Relaxed crystal structures

Pd2Cu2H (P4/mmm), relaxed in r2SCAN:
{"group": "P4/mmm", "cell": {"a": 3.974, "c": 3.537}, "sites": [["Pd", "2e", 0, 0.5, 0.5], ["Cu", "1a", 0, 0, 0], ["Cu", "1c", 0.5, 0.5, 0], ["H", "1b", 0, 0, 0.5]]}

ThCu2Bi2 (P-3m1), relaxed in r2SCAN:
{"group": "P-3m1", "cell": {"a": 4.534, "c": 7.105}, "sites": [["Th", "1a", 0, 0, 0], ["Cu", "2d", "1/3", "2/3", 0.75], ["Bi", "2d", "1/3", "2/3", 0.3017]]}

Cu2Bi2Te (P-3m1), relaxed in r2SCAN:
{"group": "P-3m1", "cell": {"a": 4.3, "c": 17.314}, "sites": [["Cu", "2c", 0, 0, 0.0733], ["Cu", "2d", "1/3", "2/3", 0.9695], ["Te", "2d", "1/3", "2/3", 0.1206], ["Bi", "2c", 0, 0, 0.3173], ["Bi", "2d", "1/3", "2/3", 0.5838]]}

Pt2Cu2H (Fd-3m), relaxed in r2SCAN:
{"group": "Fd-3m", "origin": 2, "cell": {"a": 7.886}, "sites": [["Pt", "16c", 0, 0, 0], ["Cu", "16d", 0.5, 0.5, 0.5], ["H", "8a", 0.125, 0.125, 0.125]]}

BaPt2Cu2 (I4/mmm), relaxed in r2SCAN:
{"group": "I4/mmm", "cell": {"a": 4.322, "c": 10.609}, "sites": [["Ba", "2a", 0, 0, 0], ["Cu", "4d", 0, 0.5, 0.25], ["Pt", "4e", 0, 0, 0.3781]]}

Pt2Cu2Zn (I4/mmm), relaxed in r2SCAN:
{"group": "I4/mmm", "cell": {"a": 2.851, "c": 16.354}, "sites": [["Zn", "2a", 0, 0, 0], ["Cu", "4e", 0, 0, 0.207], ["Pt", "4e", 0, 0, 0.3953]]}

Pt2Cu2Zn (I4/mmm), relaxed in r2SCAN:
{"group": "I4/mmm", "cell": {"a": 2.875, "c": 16.06}, "sites": [["Zn", "2a", 0, 0, 0], ["Cu", "4e", 0, 0, 0.2074], ["Pt", "4e", 0, 0, 0.3954]]}

Pt2Cu2Al (I4/mmm), relaxed in r2SCAN:
{"group": "I4/mmm", "cell": {"a": 2.85, "c": 16.42}, "sites": [["Al", "2a", 0, 0, 0], ["Cu", "4e", 0, 0, 0.2069], ["Pt", "4e", 0, 0, 0.4001]]}

Pt2Cu2Ga (I4/mmm), relaxed in r2SCAN:
{"group": "I4/mmm", "cell": {"a": 2.846, "c": 16.635}, "sites": [["Ga", "2a", 0, 0, 0], ["Cu", "4e", 0, 0, 0.2071], ["Pt", "4e", 0, 0, 0.3978]]}
